Relaxed structures from a DFT study of a proton bound to O at the 180° domain wall on (11-20) in R3c LiNbO3

They can include metastable forms and reference structures, such as a clean host or a free molecule. Learned potentials proposed many of the starting structures, and made any amorphous part.

The defect with the wall at one place (HLi44Nb44O132, charge +1), relaxed in r2SCAN+rVV10:
221
Lattice="9.2254 2.9541 0 -9.2254 5.9081 0 4.6119 1.4767 28.1051" pbc="T T T"
O -1.556 2.264 0.29
O 3.059 4.901 0.337
O -6.17 5.218 0.29
O -1.554 7.855 0.338
O 3.151 2.049 0.625
O -1.461 5.003 0.625
Nb 4.101 3.544 1.244
Nb -0.513 6.498 1.245
Nb -2.809 3.522 1.302
Li 0.189 3.571 1.321
Li 7.063 3.585 1.294
Nb -7.422 6.477 1.302
Li -4.425 6.526 1.321
Li 2.45 6.54 1.294
O 5.478 4.986 1.954
O 0.865 7.939 1.953
O 5.451 2.273 2.209
O 0.839 5.227 2.209
O 0.874 1.93 2.262
O -3.739 4.884 2.262
O -1.424 3.402 2.824
O -6.036 6.356 2.824
O 3.187 3.765 2.927
O -1.425 6.718 2.927
O 7.779 3.512 3.168
O 3.166 6.467 3.168
Nb -0.533 2.047 3.828
Nb 6.382 2.044 3.832
Li 2.493 2.089 3.815
Nb -5.144 5.001 3.826
Li -2.12 5.042 3.817
Nb 1.77 4.997 3.831
Li 4.763 4.983 3.832
Li 0.149 7.937 3.831
O 0.883 3.487 4.5
O -3.73 6.442 4.501
O 0.867 0.769 4.735
O -3.746 3.724 4.735
O 5.505 3.389 4.842
O 0.891 6.343 4.843
O 3.195 4.885 5.405
O -1.417 7.837 5.406
O -1.423 2.267 5.477
O -6.036 5.222 5.478
O 3.178 2.019 5.726
O -1.434 4.974 5.729
Nb 1.761 0.577 6.379
Nb -2.857 3.536 6.384
Li 0.159 3.541 6.379
Nb 4.068 3.539 6.38
Li 7.071 3.545 6.375
Li -4.455 6.489 6.383
Nb -0.541 6.493 6.379
Li 2.462 6.496 6.378
O 5.499 4.97 7.057
O 0.887 7.926 7.057
O 5.487 2.244 7.302
O 0.875 5.201 7.304
O 0.876 1.917 7.385
O -3.735 4.87 7.389
O -1.428 3.4 7.96
O 3.19 3.732 8.04
O -6.043 6.357 7.962
O -1.422 6.691 8.043
O 7.796 3.5 8.288
O 3.183 6.452 8.287
Nb 6.375 2.046 8.936
Nb -0.537 2.062 8.922
Li 2.466 2.067 8.94
Nb -5.167 5.021 8.941
Li -2.148 5.024 8.935
Nb 1.762 5.007 8.944
Li 4.762 5.007 8.947
Li 0.157 7.956 8.955
O 0.881 3.486 9.613
O -3.737 6.444 9.617
O 5.511 3.398 9.946
O 10.095 3.729 9.874
O 5.483 6.691 9.878
O 0.885 6.341 9.955
O 3.202 4.866 10.501
O -1.414 7.827 10.508
O 7.788 5.223 10.601
O 3.169 8.154 10.604
O 3.177 2.009 10.835
O -1.44 4.976 10.836
Li 7.08 3.537 11.426
Li 2.428 6.458 11.446
Li 0.185 3.541 11.498
Nb 4.074 3.513 11.486
Li -4.413 6.519 11.527
Nb -0.559 6.482 11.507
Nb 6.403 6.452 11.486
Nb 1.77 9.417 11.506
O 5.475 4.993 12.184
O 0.848 7.929 12.184
O 5.485 2.275 12.419
O 0.847 5.211 12.428
O 0.89 1.919 12.525
O -3.702 4.896 12.55
O -1.413 3.408 13.068
O 3.14 3.745 13.122
O -6.046 6.346 13.07
O -1.521 6.691 13.139
O 7.777 3.547 13.344
O 3.133 6.437 13.329
Li 2.496 2.087 13.962
Nb 6.535 2.258 14.026
Li -2.059 5.019 13.981
Nb 4.117 7.889 13.967
Nb 1.802 5.035 14.069
Li 4.75 5.025 14.056
Nb 8.785 5.09 14.089
Li 0.244 8.013 14.059
O 0.847 3.515 14.746
O -3.954 6.612 14.844
O 5.379 3.42 15.007
O 9.939 3.743 15.044
O 0.758 6.36 14.996
O 5.329 6.714 15.027
H -4.723 7.127 15.183
O 3.093 4.853 15.606
O -1.532 7.81 15.602
O 3.039 8.117 15.631
O 7.659 5.194 15.657
O 3.061 2.052 15.889
O -1.659 5.097 15.926
Li 8.297 3.555 16.619
Li 3.667 6.517 16.612
Nb -0.295 6.551 16.648
Nb 6.629 6.569 16.604
Nb 2.042 9.458 16.569
Li 1.318 3.57 16.692
Nb 4.304 3.629 16.679
Li -3.203 6.524 16.695
O 5.272 5.107 17.289
O 0.655 8.043 17.277
O 9.916 4.854 17.527
O 5.283 7.811 17.533
O 5.25 2.245 17.585
O 0.625 5.184 17.581
O 2.914 3.723 18.127
O -1.681 6.692 18.138
O 7.566 6.338 18.239
O 2.94 9.275 18.243
O 7.57 3.631 18.483
O 2.952 6.571 18.482
Li 3.622 2.094 19.153
Nb 6.647 2.155 19.168
Li -0.983 5.058 19.163
Nb 2.025 5.109 19.181
Li 5.984 5.092 19.186
Nb 8.987 5.071 19.16
Li 1.354 8.046 19.175
Nb 4.353 8.033 19.182
O 0.641 3.628 19.826
O -3.975 6.586 19.823
O 5.245 3.396 20.054
O 0.631 6.343 20.051
O 9.849 3.728 20.159
O 5.234 6.685 20.16
O 7.545 5.207 20.718
O 2.93 8.155 20.723
O 2.948 4.872 20.785
O -1.665 7.829 20.785
O 2.935 2.149 21.044
O -1.68 5.107 21.044
Li 1.356 3.573 21.732
Nb 4.358 3.582 21.735
Li 8.28 3.594 21.711
Li -3.253 6.529 21.729
Nb -0.262 6.539 21.739
Li 3.673 6.544 21.719
Nb 6.672 6.543 21.72
Nb 2.054 9.502 21.726
O 5.251 5.098 22.378
O 0.638 8.052 22.378
O 9.857 4.855 22.63
O 5.243 7.812 22.63
O 5.241 2.236 22.689
O 0.628 5.193 22.689
O 2.929 3.735 23.252
O -1.682 6.688 23.253
O 7.564 6.353 23.369
O 2.95 9.308 23.37
O 7.552 3.632 23.597
O 2.939 6.587 23.599
Li 3.666 2.139 24.274
Nb 6.663 2.132 24.279
Li 5.942 5.039 24.291
Li -0.947 5.092 24.274
Nb 2.051 5.085 24.277
Nb 8.962 5.077 24.282
Li 1.332 7.991 24.293
Nb 4.353 8.031 24.279
O 0.658 3.61 24.932
O -3.954 6.564 24.934
O 5.25 3.354 25.171
O 0.637 6.308 25.172
O 9.858 3.721 25.28
O 5.245 6.675 25.279
O 7.559 5.189 25.838
O 2.946 8.144 25.839
O 2.99 4.848 25.889
O -1.622 7.802 25.889
O 12.186 5.09 26.147
O 7.573 8.044 26.147
Li 1.373 3.532 26.809
Li 8.253 3.551 26.782
Nb 11.245 3.6 26.804
Li -3.24 6.486 26.81
Li 3.639 6.505 26.781
Nb 6.632 6.556 26.805
Nb 4.336 3.573 26.866
Nb -0.276 6.527 26.866
O 5.288 5.068 27.476
O 0.675 8.022 27.477
O 5.383 2.217 27.762
O 9.997 4.854 27.81
O 0.771 5.171 27.762
O 5.385 7.807 27.81

The defect with the wall at one place (HLi44Nb44O132, charge +1), relaxed in r2SCAN+rVV10:
221
Lattice="9.2254 2.9541 0 -9.2254 5.9081 0 4.6119 1.4767 28.1051" pbc="T T T"
O -1.558 2.257 0.29
O 3.067 4.892 0.334
O -6.17 5.211 0.29
O -1.546 7.846 0.333
O 3.16 2.044 0.623
O -1.454 4.998 0.623
Nb -2.804 3.518 1.303
Nb 4.105 3.535 1.254
Li 0.196 3.569 1.324
Li 7.072 3.578 1.298
Nb -7.417 6.472 1.302
Li -4.418 6.523 1.323
Nb -0.507 6.489 1.252
Li 2.46 6.533 1.298
O 5.481 4.981 1.953
O 0.869 7.935 1.952
O 5.463 2.272 2.205
O 0.851 5.226 2.206
O 0.885 1.93 2.26
O -3.729 4.884 2.259
O -1.415 3.396 2.82
O -6.028 6.35 2.82
O 3.194 3.756 2.925
O -1.419 6.71 2.925
O 7.792 3.505 3.165
O 3.179 6.459 3.166
Nb -0.521 2.042 3.826
Li 2.498 2.08 3.818
Nb -5.133 4.996 3.826
Li -2.114 5.034 3.817
Nb 1.777 5 3.836
Li 4.774 4.987 3.834
Li 0.16 7.942 3.832
Nb -2.835 7.953 3.836
O 0.891 3.489 4.498
O -3.722 6.443 4.498
O 0.884 0.77 4.73
O -3.729 3.724 4.729
O 5.514 3.39 4.838
O 0.9 6.347 4.837
O 3.203 4.882 5.403
O -1.41 7.838 5.404
O -1.41 2.262 5.471
O -6.023 5.216 5.473
O 3.196 2.019 5.723
O -1.419 4.975 5.721
Nb 1.775 0.578 6.38
Nb -2.84 3.536 6.382
Li 0.167 3.536 6.38
Nb 4.081 3.538 6.381
Li 7.087 3.546 6.38
Li -4.444 6.49 6.385
Nb -0.533 6.493 6.38
Li 2.477 6.498 6.379
O 5.514 4.969 7.05
O 0.9 7.923 7.051
O 5.5 2.248 7.305
O 0.887 5.201 7.296
O 0.9 1.919 7.375
O -3.716 4.873 7.376
O -1.407 3.399 7.945
O 3.211 3.736 8.045
O -6.023 6.352 7.951
O -1.406 6.687 8.043
O 7.814 3.492 8.284
O 3.199 6.446 8.283
Nb 6.389 2.046 8.94
Nb -0.524 2.061 8.925
Li 2.487 2.065 8.938
Nb -5.146 5.016 8.936
Li -2.124 5.016 8.937
Nb 1.773 5.01 8.934
Li 4.792 5.004 8.936
Li 0.182 7.966 8.946
O 0.903 3.488 9.604
O -3.711 6.436 9.61
O 5.506 6.672 9.848
O 10.127 3.727 9.863
O 0.905 6.346 9.947
O 5.522 3.386 9.961
O 3.204 4.878 10.521
O -1.401 7.835 10.517
O 7.819 5.216 10.581
O 3.211 8.158 10.597
O 3.21 2.018 10.834
O -1.412 4.975 10.841
Li 7.117 3.571 11.421
Li 0.176 3.522 11.493
Nb 4.077 3.543 11.49
Nb 11.02 3.532 11.501
Li -4.426 6.47 11.523
Nb -0.529 6.494 11.495
Li 2.463 6.497 11.474
Nb 6.39 6.477 11.486
O 5.518 4.956 12.174
O 0.908 7.922 12.173
O 5.489 2.22 12.447
O 0.887 5.199 12.43
O 0.934 1.923 12.502
O -3.676 4.868 12.512
O -1.368 3.368 13.029
O -5.955 6.347 13.064
O 3.191 3.725 13.158
O -1.419 6.684 13.156
O 7.82 3.507 13.351
O 3.18 6.439 13.369
Li -2.051 4.94 13.917
Li 2.53 2.013 14.032
Nb 6.514 2.222 13.996
Nb 1.796 5.003 14.058
Li 4.797 5.029 14.078
Nb 8.764 5.059 14.091
Nb 4.084 7.911 14.057
Li 0.263 7.97 14.073
O 0.854 3.51 14.756
O -3.652 6.456 14.861
O 10.101 3.748 14.954
O 5.482 6.714 14.963
O 5.505 3.404 15.056
O 0.894 6.343 15.065
H -2.955 6.011 15.397
O 3.197 4.894 15.613
O -1.41 7.862 15.617
O 7.75 5.242 15.661
O 3.14 8.184 15.664
O 3.155 2.034 15.921
O -1.547 5.071 15.891
Nb 4.083 3.519 16.616
Li 0.138 3.579 16.642
Li 7.096 3.57 16.583
Nb -0.493 6.491 16.61
Li 2.506 6.527 16.558
Nb 11 3.56 16.656
Nb 6.388 6.497 16.674
Li -4.619 6.574 16.679
O 5.437 5.005 17.271
O 0.834 7.965 17.27
O 5.333 7.86 17.542
O 5.331 2.281 17.585
O 9.95 4.895 17.551
O 0.706 5.223 17.576
O 7.696 6.362 18.143
O 3.03 3.711 18.215
O -1.563 6.676 18.217
O 3.077 9.306 18.159
O 7.559 3.613 18.513
O 2.949 6.56 18.506
Li 3.65 2.08 19.2
Nb 6.617 2.118 19.154
Li -0.959 5.036 19.184
Li 5.9 5.015 19.239
Nb 1.998 5.083 19.164
Nb 8.913 5.072 19.218
Li 1.302 7.983 19.229
Nb 4.303 8.029 19.208
O 0.636 3.614 19.839
O -3.972 6.566 19.84
O 5.251 3.363 20.093
O 9.846 3.713 20.144
O 0.641 6.322 20.087
O 5.232 6.665 20.142
O 7.526 5.213 20.698
O 2.916 8.164 20.701
O 2.932 4.855 20.801
O -1.68 7.809 20.806
O 2.928 2.141 21.05
O -1.682 5.095 21.045
Li 1.347 3.599 21.738
Nb 4.337 3.593 21.747
Li 8.233 3.575 21.716
Nb 11.251 3.613 21.738
Li 3.627 6.53 21.716
Li -3.265 6.558 21.737
Nb -0.281 6.552 21.745
Nb 6.633 6.574 21.736
O 5.243 5.099 22.388
O 0.632 8.053 22.388
O 9.845 4.854 22.62
O 5.232 7.81 22.621
O 5.219 2.239 22.714
O 0.606 5.197 22.71
O 2.909 3.722 23.266
O -1.701 6.675 23.267
O 7.556 6.344 23.358
O 2.945 9.3 23.361
O 7.547 3.625 23.598
O 2.935 6.58 23.596
Li 3.667 2.134 24.27
Li 5.94 5.032 24.295
Li -0.944 5.087 24.27
Nb 2.038 5.083 24.277
Nb 8.953 5.069 24.292
Nb -2.574 8.036 24.281
Li 1.327 7.986 24.297
Nb 4.339 8.023 24.297
O 0.647 3.603 24.937
O -3.964 6.555 24.94
O 5.249 3.354 25.177
O 0.635 6.308 25.177
O 9.858 3.716 25.274
O 5.246 6.669 25.274
O 7.556 5.183 25.831
O 2.944 8.137 25.83
O 2.982 4.842 25.892
O -1.63 7.796 25.893
O 12.189 5.083 26.144
O 7.576 8.036 26.145
Li 1.373 3.534 26.809
Li 8.243 3.545 26.783
Nb 11.243 3.605 26.813
Li -3.238 6.487 26.812
Li 3.629 6.498 26.783
Nb 6.633 6.557 26.813
Nb 4.333 3.572 26.867
Nb -0.278 6.525 26.867
O 5.288 5.066 27.476
O 0.677 8.019 27.475
O 5.384 2.217 27.765
O 10.005 4.847 27.803
O 0.772 5.17 27.765
O 5.392 7.802 27.805
